Relaxed structures: amorphous Si48Se29Te23

A learned potential made each cell by melting and quenching, and DFT then relaxed it at 0 K.

A cell of the glass, with its volume free (29 Se, 48 Si and 23 Te atoms), relaxed in r2SCAN+rVV10:
100
Lattice="14.3182 0 0 0 14.3182 0 0 0 14.3182" pbc="T T T"
Se 11.83 1.65 0.548
Si 14.29 6.016 0.54
Se 2.373 9.121 0.631
Se 4.665 0.831 0.653
Si 6.247 13.533 1.003
Te 10.145 11.433 1.148
Si 0.602 13.982 1.075
Si 1.332 4.291 1.29
Se 10.213 7.634 1.288
Si 7.935 7.462 1.623
Te 9.504 3.538 1.726
Si 2.763 0.251 1.884
Si 13.4 1.186 2.05
Te 3.336 5.58 2.152
Si 1.064 9.714 2.408
Si 0.807 12.004 2.396
Se 13.286 8.868 2.595
Se 6.453 8.98 2.638
Si 13.949 6.683 2.772
Te 3.301 12.313 2.895
Si 0.412 2.869 2.967
Te 7.773 5.448 3.091
Te 10.105 13.982 3.367
Te 6.638 13.138 3.479
Se 2.381 1.783 3.602
Si 9.645 2.128 3.817
Se 12.192 5.669 3.784
Si 1.764 6.598 3.868
Si 12.577 14.308 3.9
Si 7.121 10.634 4.075
Si 13.865 12.446 4.334
Te 2.368 8.977 4.461
Si 13.267 3.816 4.665
Se 11.032 9.873 4.65
Te 7.433 2.264 5.046
Si 11.314 2.649 5.358
Si 8.969 10.359 5.493
Se 1.289 13.093 5.699
Se 5.548 10.789 5.797
Si 12.396 11.315 5.79
Te 2.253 5.211 5.96
Si 11.95 0.523 6.079
Te 8.335 8.122 6.483
Si 0.104 4.15 6.67
Se 8.754 12.31 6.672
Se 0.869 1.988 6.855
Si 10.974 12.866 6.936
Se 13.782 10.149 7.219
Si 8.249 2.946 7.341
Si 10.515 3.591 7.314
Si 6.236 9.191 7.317
Te 4.504 0.978 7.384
Te 4.295 7.616 7.535
Se 6.679 4.599 7.619
Si 0.883 11.957 7.608
Te 11.171 5.999 7.703
Si 13.37 0.969 7.862
Se 3.047 11.414 8.321
Si 13.152 4.669 8.605
Se 8.254 1.23 8.874
Si 12.033 2.647 8.871
Si 3.69 13.533 9.014
Si 14.282 13.492 9.088
Se 6.769 10.203 9.314
Se 10.821 12.705 9.269
Si 6.013 1.19 9.394
Si 4.933 6.814 9.847
Te 0.657 8.789 9.82
Si 6.488 5.022 9.87
Te 10.968 8.691 10.238
Si 1.832 14.231 10.217
Te 1.671 2.391 10.423
Si 12.78 12.383 10.449
Se 5.481 13.547 10.476
Se 13.902 5.428 10.629
Te 8.65 5.998 10.791
Si 5.86 8.732 10.811
Si 13.03 10.014 10.916
Te 5.616 3.004 11.119
Se 3.177 6.062 11.116
Te 11.098 2.577 11.185
Si 2.188 8.064 11.691
Se 8.909 11.639 11.753
Te 3.967 9.842 12.048
Si 13.093 3.817 12.101
Si 7.649 7.914 12.116
Si 9.48 9.433 12.119
Se 1.911 13.107 12.209
Se 12.366 13.391 12.495
Si 0.46 2.241 12.626
Si 0.119 14.235 13.109
Te 13.247 9.738 13.51
Si 0.897 7.907 13.725
Te 12.111 5.371 13.828
Si 8.329 12.216 13.871
Se 2.221 2.962 13.98
Se 6.656 7.152 14.046
Se 8.067 0.132 14.218
Si 10.636 9.374 14.158
Se 6.188 11.496 14.289

A cell of the glass, with its volume free (29 Se, 48 Si and 23 Te atoms), relaxed in r2SCAN+rVV10:
100
Lattice="14.456 0 0 0 14.456 0 0 0 14.456" pbc="T T T"
Se 0.123 4.947 0.49
Te 2.6 8.875 0.544
Te 8.411 8.757 0.692
Se 5.723 13.651 0.691
Se 8.196 1.632 0.837
Si 13.345 2.985 1.041
Si 3.799 6.728 1.117
Si 2.445 4.748 1.409
Se 7.532 4.942 1.354
Si 0.283 1.204 1.595
Te 11.1 3.137 2.141
Si 7.249 0.055 2.19
Te 13.521 13.544 2.185
Si 7.459 7.058 2.332
Se 4.776 3.163 2.688
Te 5.367 10.787 2.699
Se 9.045 13.256 2.924
Si 5.2 6.97 3.093
Se 2.868 14.008 3.326
Si 1.584 1.472 3.453
Si 2.635 3.568 3.484
Se 1.395 10.53 3.482
Si 0.982 12.776 3.753
Si 5.698 4.797 4.034
Si 11.706 4.399 4.204
Se 13.992 4.523 4.299
Te 6.17 0.572 4.399
Si 8.508 6.539 4.409
Te 11.028 6.808 4.377
Si 3.5 10.324 4.39
Te 8.07 4.071 4.661
Si 6.847 11.01 4.723
Si 7.748 13.131 4.819
Si 4.122 8.109 4.971
Se 8.709 9.724 5.133
Te 11.872 13.181 5.437
Si 0.537 1.183 5.497
Te 1.882 7.058 5.478
Si 2.747 4.699 5.704
Si 14.364 13.43 5.727
Se 11.246 2.897 5.896
Si 13.526 2.945 5.94
Se 4.963 4.642 6.206
Si 7.73 7.877 6.229
Se 3.596 11.672 6.252
Se 2.492 1.328 6.728
Si 5.675 10.813 6.684
Si 5.507 8.499 6.931
Se 8.628 13.369 6.927
Si 2.03 3.398 7.595
Se 0.437 10.419 7.711
Se 9.277 7.635 7.911
Si 14.371 12.637 7.923
Si 12.044 12.697 7.926
Si 6.963 12.207 8.072
Te 14.099 3.871 8.155
Se 11.154 10.62 8.288
Se 12.963 7.442 8.617
Si 13.128 9.68 8.981
Se 10.609 4.607 9.139
Te 4.457 7.86 9.166
Te 11.355 0.275 9.273
Te 5.456 13.691 9.428
Se 0.889 14.073 9.456
Si 8.971 6.177 9.683
Se 7.986 10.945 9.659
Te 3.216 3.15 9.871
Te 6.793 4.91 9.875
Se 2.722 11.335 10.264
Si 13.511 0.407 10.607
Se 1.145 6.004 10.616
Si 13.371 6.619 10.734
Si 12.094 4.608 10.893
Si 3.965 9.617 11.129
Si 6.736 12.229 11.082
Si 13.638 2.741 11.321
Se 9.322 7.822 11.278
Si 13.521 10.068 11.253
Si 1.322 3.901 11.457
Se 11.914 11.624 11.81
Si 1.285 10.551 11.884
Si 7.314 3.78 12.079
Se 9.288 2.657 12.171
Te 8.499 13.554 12.292
Se 12.978 8.134 12.402
Si 2.296 8.473 12.436
Te 5.466 2.083 12.482
Si 13.259 13.37 12.464
Te 5.683 10.649 12.682
Si 10.931 4.125 12.847
Te 4.806 6.38 13.217
Si 12.544 2.506 13.402
Si 8.903 6.97 13.371
Si 7.115 5.504 13.637
Si 6.975 0.483 13.737
Te 0.773 12.26 13.679
Si 1.918 3.642 13.846
Te 11.576 0.209 13.864
Te 1.688 1.11 13.931
Se 10.701 5.87 14.29

A cell of the glass, with its volume free (29 Se, 48 Si and 23 Te atoms), relaxed in r2SCAN+rVV10:
100
Lattice="14.6317 0 0 0 14.6317 0 0 0 14.6317" pbc="T T T"
Se 7.818 4.423 0.042
Si 10.912 11.705 0.282
Si 12.223 13.729 0.286
Si 8.618 6.545 0.534
Si 11.595 3.015 0.65
Si 13.947 3.627 0.779
Te 0.054 14.095 0.972
Se 6.774 7.69 1.218
Si 14.245 5.93 1.417
Si 12.283 7.224 1.424
Te 1.53 11.793 1.402
Te 5.885 12.753 1.398
Si 11.246 0.821 1.565
Se 7.469 1.432 1.914
Se 13.086 9.332 1.933
Si 8.199 3.58 2.128
Se 9.681 10.992 2.077
Si 10.222 6.476 2.283
Si 10.442 4.157 2.365
Si 8.16 12.645 2.577
Si 9.216 0.182 2.728
Se 3.845 9.161 2.733
Si 14.592 2.493 2.84
Te 3.328 5.313 2.871
Te 4.144 1.365 3.058
Si 6.894 6.741 3.297
Si 12.592 1.4 3.41
Si 0.929 5.98 3.392
Si 4.592 13.507 3.476
Se 6.703 4.469 3.619
Si 2.443 12.497 3.69
Si 4.646 7.278 3.837
Si 1.851 1.624 4.031
Si 11.424 3.256 4.268
Te 9.115 7.451 4.346
Si 0.039 4.171 4.493
Se 7.646 11.727 4.61
Si 2.686 9.058 4.696
Te 0.42 8.008 4.772
Si 9.851 0.465 5.033
Te 1.104 14.116 5.032
Te 12.21 14.166 5.041
Se 12.667 4.821 5.407
Si 5.956 13.074 5.394
Se 2.18 11.091 5.506
Se 9.672 2.677 5.61
Se 4.154 7.854 5.984
Te 1.674 3.114 6.075
Se 9.093 13.936 6.87
Si 6.886 14.573 7.024
Se 5.212 11.704 7.118
Se 6.693 2.186 7.393
Se 13.913 0.95 8.422
Te 4.767 5.254 8.627
Te 2.283 13.011 8.728
Si 5.954 13.234 8.696
Te 8.878 4.753 9.098
Te 10.167 1.126 9.358
Si 7.906 2.41 9.388
Te 3.359 9.208 9.436
Se 13.201 12.189 9.404
Te 12.989 4.497 9.533
Te 7.436 8.544 9.534
Si 0.12 13.871 9.699
Si 6.865 6.095 9.751
Se 7.711 12.487 9.949
Se 2.517 2.677 10.07
Si 3.544 6.797 10.223
Si 4.177 13.859 10.176
Si 13.735 2.228 10.301
Se 1.395 6.28 10.758
Si 5.451 9.479 10.822
Si 4.084 1.388 11.122
Se 10.509 10.868 11.304
Si 11.722 1.569 11.37
Te 6.554 1.946 11.489
Si 6.336 11.532 11.484
Si 12.384 12.171 11.529
Si 1 2.018 11.727
Se 0.308 14.348 11.927
Si 12.915 4.84 12.016
Se 6.777 5.74 11.993
Se 12.71 7.113 11.961
Se 4.588 12.798 12.192
Si 4.686 6.55 12.258
Si 11.715 14.203 12.633
Te 10.762 3.536 12.832
Si 1.63 5.537 12.946
Te 14.122 10.876 12.893
Se 9.374 14.202 12.882
Si 9.504 11.944 13.073
Si 0.12 3.743 13.168
Te 4.637 8.858 13.182
Se 9.422 7.491 13.259
Te 3.169 1.262 13.423
Se 3.744 4.825 13.377
Se 7.508 10.91 13.389
Si 11.614 7.786 13.856
Si 12.362 9.946 14.449
Te 0.99 7.409 14.505

A cell of the glass, with its volume free (29 Se, 48 Si and 23 Te atoms), relaxed in r2SCAN+rVV10:
100
Lattice="14.4118 0 0 0 14.4118 0 0 0 14.4118" pbc="T T T"
Si 2.317 0.035 0.025
Si 7.072 8.964 0.041
Si 8.552 12.03 0.079
Se 7.147 1.045 0.322
Si 14.357 3.23 0.604
Te 6.681 5.183 0.773
Si 1.779 11.103 0.895
Si 6.661 13.282 0.851
Si 4.106 10.832 0.991
Si 10.985 1.806 1.092
Si 10.435 4.082 1.146
Se 3.585 1.456 1.4
Si 12.426 5.257 1.598
Se 1.153 13.205 1.554
Si 9.373 7.218 1.806
Te 9.934 11.093 1.954
Si 8.221 9.264 2.148
Te 0.283 9.487 2.151
Si 8.673 5.088 2.344
Se 13.983 3.967 2.758
Te 11.704 7.35 2.845
Te 11.403 0.356 3.094
Si 5.072 11.171 3.113
Se 5.998 13.287 3.066
Se 5.597 7.788 3.771
Si 6.734 9.763 3.876
Se 7.861 1.56 4.108
Se 5.244 4.233 4.106
Si 10.05 1.641 4.748
Si 8.772 4.861 4.684
Se 10.825 3.811 4.847
Se 3.462 10.786 4.763
Te 2.066 6.972 4.864
Si 7.079 3.405 5.23
Si 4.017 8.545 5.2
Te 2.59 2.001 5.362
Te 8.785 7.183 5.678
Se 13.067 12.678 5.727
Se 7.693 10.66 5.827
Si 4.14 3.829 6.088
Se 13.3 2.095 6.453
Se 5.506 13.869 6.634
Se 10.144 0.456 6.699
Se 0.065 9.408 6.728
Si 2.759 5.562 6.846
Te 12.184 6.287 6.923
Si 12.384 0.057 6.994
Si 1.017 2.427 7.261
Si 6.053 3.225 7.331
Si 5.009 8.204 7.352
Si 6.429 11.877 7.402
Si 13.29 11.208 7.5
Si 7.153 7.084 7.629
Te 1.981 13.264 7.771
Se 0.987 4.628 7.934
Si 12.939 8.35 8.097
Se 9.237 3.902 8.187
Si 5.789 1.088 8.284
Te 11.176 10.16 8.332
Si 7.192 4.89 8.605
Se 3.617 6.829 8.564
Te 4.812 10.355 8.656
Si 10.882 5.345 8.904
Si 1.782 1.051 8.967
Si 14.352 12.582 9.049
Te 8.163 12.342 9.188
Se 12.544 14.043 9.222
Te 8.135 8.502 9.525
Te 7.794 0.623 9.73
Si 3.927 1.472 9.706
Te 12.508 3.771 10.089
Te 14.121 7.882 10.267
Si 9.979 6.939 10.409
Se 3.543 3.634 10.508
Te 6.658 4.89 11.104
Te 0.599 1.334 11.213
Si 0.933 12.274 11.165
Se 4.379 14.281 11.253
Se 2.239 10.382 11.428
Si 12.007 7.327 11.51
Si 8.792 5.84 12.12
Si 2.231 14.01 12.064
Se 9.663 2.264 12.192
Si 12.177 5.086 12.208
Te 13.417 12.01 12.762
Se 7.918 10.464 12.944
Te 3.899 3.364 13.032
Si 10.182 4.28 13.189
Se 9.874 13.329 13.15
Si 0.87 10.409 13.264
Te 11.761 8.605 13.657
Se 1.014 6.629 13.802
Si 9.352 0.955 14.022
Si 13.655 5.194 13.992
Se 4.852 12.525 14.018
Si 8.197 6.954 14.093
Si 14.25 8.552 14.219
Se 12.947 1.518 14.305
Si 1.986 2.305 14.321
Te 4.571 8.592 14.374

A cell of the glass, with its volume free (29 Se, 48 Si and 23 Te atoms), relaxed in r2SCAN+rVV10:
100
Lattice="14.3207 0 0 0 14.3207 0 0 0 14.3207" pbc="T T T"
Si 8.864 12.21 0.01
Se 8.409 7.823 0.053
Te 5.183 12.865 0.247
Te 2.964 1.514 0.545
Si 2.743 13.317 0.648
Se 11.084 12.145 0.677
Te 10.867 5.108 0.823
Se 7.537 3.577 0.936
Si 1.802 6.743 0.92
Si 13.868 7.209 1.021
Se 13.723 9.5 1.036
Si 5.521 10.481 1.042
Se 1.746 4.469 1.276
Si 8.074 1.464 1.596
Se 5.231 6.42 1.645
Si 7.666 11.173 1.779
Si 3.41 7.504 2.468
Te 13.844 13.521 2.593
Si 4.129 1.396 2.794
Si 4.089 9.727 2.79
Si 1.96 12.985 2.816
Se 9.247 9.867 2.913
Si 10.762 11.62 2.892
Si 6.359 0.607 3.018
Se 13.271 6.312 3.092
Si 0.154 9.712 3.209
Te 10.101 1.351 3.311
Si 7.249 12.797 3.429
Si 2.214 4.411 3.512
Si 2.193 10.837 3.607
Se 4.317 3.457 3.757
Si 12.971 11.425 3.831
Si 9.493 13.216 4.123
Se 5.92 9.353 4.315
Se 3.159 14.244 4.292
Se 0.817 2.8 4.409
Si 2.476 6.583 4.404
Si 0.322 7.645 4.385
Se 8.037 4.641 4.511
Si 8.621 2.499 5.135
Te 11.269 8.6 5.291
Si 6.386 11.56 5.274
Te 11.488 4.544 5.448
Te 6.639 1.075 5.58
Si 13.566 3.218 5.987
Se 13.215 11.977 6.044
Te 2.292 10.664 6.127
Se 13.046 1.002 6.193
Si 3.712 6.638 6.424
Si 5.468 8.236 6.41
Si 9.81 12.458 6.374
Si 11.359 10.72 6.57
Si 7.356 5.29 6.667
Se 7.643 7.554 6.676
Te 13.792 7.836 6.747
Si 4.57 11.501 6.77
Si 10.066 2.988 6.877
Se 7.897 11.319 6.986
Te 5.001 4.645 7.33
Se 2.194 1.084 7.699
Si 11.508 1.451 7.815
Se 5.254 9.74 8.093
Se 5.004 13.255 8.149
Te 2.098 7.141 8.216
Te 14.299 4.174 8.321
Si 8.829 4.334 8.321
Si 10.432 13.777 8.32
Te 11.186 10.059 8.98
Si 3.009 13.826 9.11
Te 10.582 5.839 9.436
Se 8.456 14.201 9.403
Si 1.596 2.425 9.472
Si 12.677 2.547 9.538
Se 7.24 3.39 9.716
Se 1.695 12.037 9.689
Te 12.164 12.555 9.693
Te 3.276 3.638 10.666
Te 7.911 7.805 10.7
Si 8.461 1.743 10.785
Te 14.225 1.104 10.879
Si 11.647 4.079 10.947
Te 3.66 0.348 11.393
Te 4.092 10.07 11.4
Si 2.862 12.235 11.705
Si 10.052 2.834 12.113
Se 13.423 4.85 12.161
Se 8.689 11.248 12.26
Te 11.779 8.455 12.442
Se 7.087 0.952 12.468
Se 5.751 5.387 12.622
Si 7.893 6.269 12.744
Si 7.665 9.251 12.724
Se 2.571 7.08 13.147
Te 11.058 0.947 13.434
Si 5.457 9.293 13.357
Se 1.379 12.223 13.51
Si 9.061 4.346 13.604
Si 12.42 6.455 13.58
Si 4.788 7.069 13.79
Si 8.68 0.227 13.981

A cell of the glass, with its volume free (29 Se, 48 Si and 23 Te atoms), relaxed in r2SCAN+rVV10:
100
Lattice="14.4956 0 0 0 14.4956 0 0 0 14.4956" pbc="T T T"
Si 12.864 2.021 0.085
Si 8.372 7.269 0.188
Se 0.84 12.315 0.475
Si 9.104 13.656 0.476
Te 12.578 9.266 0.56
Si 8.925 1.53 0.724
Si 10.448 10.588 0.74
Si 1.893 14.326 0.732
Si 2.739 6.53 0.761
Si 0.513 1.691 1.046
Se 11.672 5.497 1.016
Si 4.904 7.479 1.008
Se 3.448 4.273 1.125
Se 11.06 12.77 1.218
Si 5.652 0.146 1.276
Te 7.003 12.422 1.626
Te 11.139 1.785 1.96
Se 7.031 1.859 2.054
Si 8.509 7.959 2.422
Si 3.562 14.264 2.386
Te 1.105 7.145 2.669
Se 9.291 10.117 2.683
Si 6.238 7.706 2.913
Se 2.615 10.407 3.074
Si 0.702 1.789 3.377
Te 6.184 5.356 3.832
Si 3.657 12.37 3.775
Te 3.201 1.744 3.91
Se 9.909 6.861 3.88
Si 5.902 11.694 3.943
Se 14.204 3.669 4.207
Te 13.984 14.199 4.181
Si 5.659 9.379 4.392
Se 9.652 3.486 4.634
Se 8.397 0.064 4.662
Si 8.451 5.424 4.899
Si 3.348 9.231 4.945
Si 2.064 7.17 4.989
Te 3.172 5.005 5.803
Te 11.351 11.945 5.775
Si 8.556 1.958 5.931
Se 7.421 9.324 5.909
Si 7.185 11.606 5.901
Si 2.841 12.855 5.936
Si 0.928 3.881 6.125
Si 9.083 12.903 6.138
Si 0.89 14.156 6.281
Se 0.297 7.536 6.48
Se 6.511 2.7 6.646
Te 2.55 10.551 6.95
Te 8.335 6.186 7.29
Se 11.912 1.228 7.403
Si 14.434 5.488 7.47
Te 1.153 1.834 7.599
Te 4.327 14.003 7.592
Si 12.081 13.436 7.725
Si 5.937 12.095 7.837
Si 9.676 1.382 7.869
Te 11.984 5.354 7.998
Te 4.747 7.777 8.039
Te 14.426 12.827 8.237
Si 7.447 4.049 8.262
Si 9.079 13.688 8.359
Si 5.654 9.958 8.916
Se 9.126 2.937 9.424
Se 7.121 13.35 9.43
Se 10.84 12.82 9.537
Se 0.805 5.017 9.581
Te 8.072 9.575 9.579
Te 5.578 4.241 9.953
Si 13.107 5.271 10.257
Si 5.403 6.735 10.252
Se 9.077 6.155 10.687
Se 4.363 10.626 10.667
Si 7.412 7.74 11.199
Te 13.516 7.531 11.357
Se 3.505 6.777 11.554
Se 10.721 9.808 11.682
Se 2.447 13.236 11.753
Si 12.034 3.909 11.875
Si 3.767 8.952 12.135
Te 12.377 1.382 12.154
Si 9.871 4.72 12.341
Se 2.262 2.363 12.389
Se 1.635 9.599 12.742
Te 8.474 12.892 12.678
Si 11.666 8.147 12.941
Te 8.366 2.735 13.035
Si 3.001 0.379 13.237
Si 9.172 10.522 13.218
Si 7.462 8.909 13.276
Si 2.378 11.624 13.419
Se 5.286 0.648 13.572
Se 0.507 5.172 13.721
Si 10.372 6.393 13.857
Si 12.909 4.281 14.01
Si 5.18 9.248 13.971
Se 4.492 11.458 14.342
Si 1.745 3.374 14.424
Te 6.393 5.712 14.353
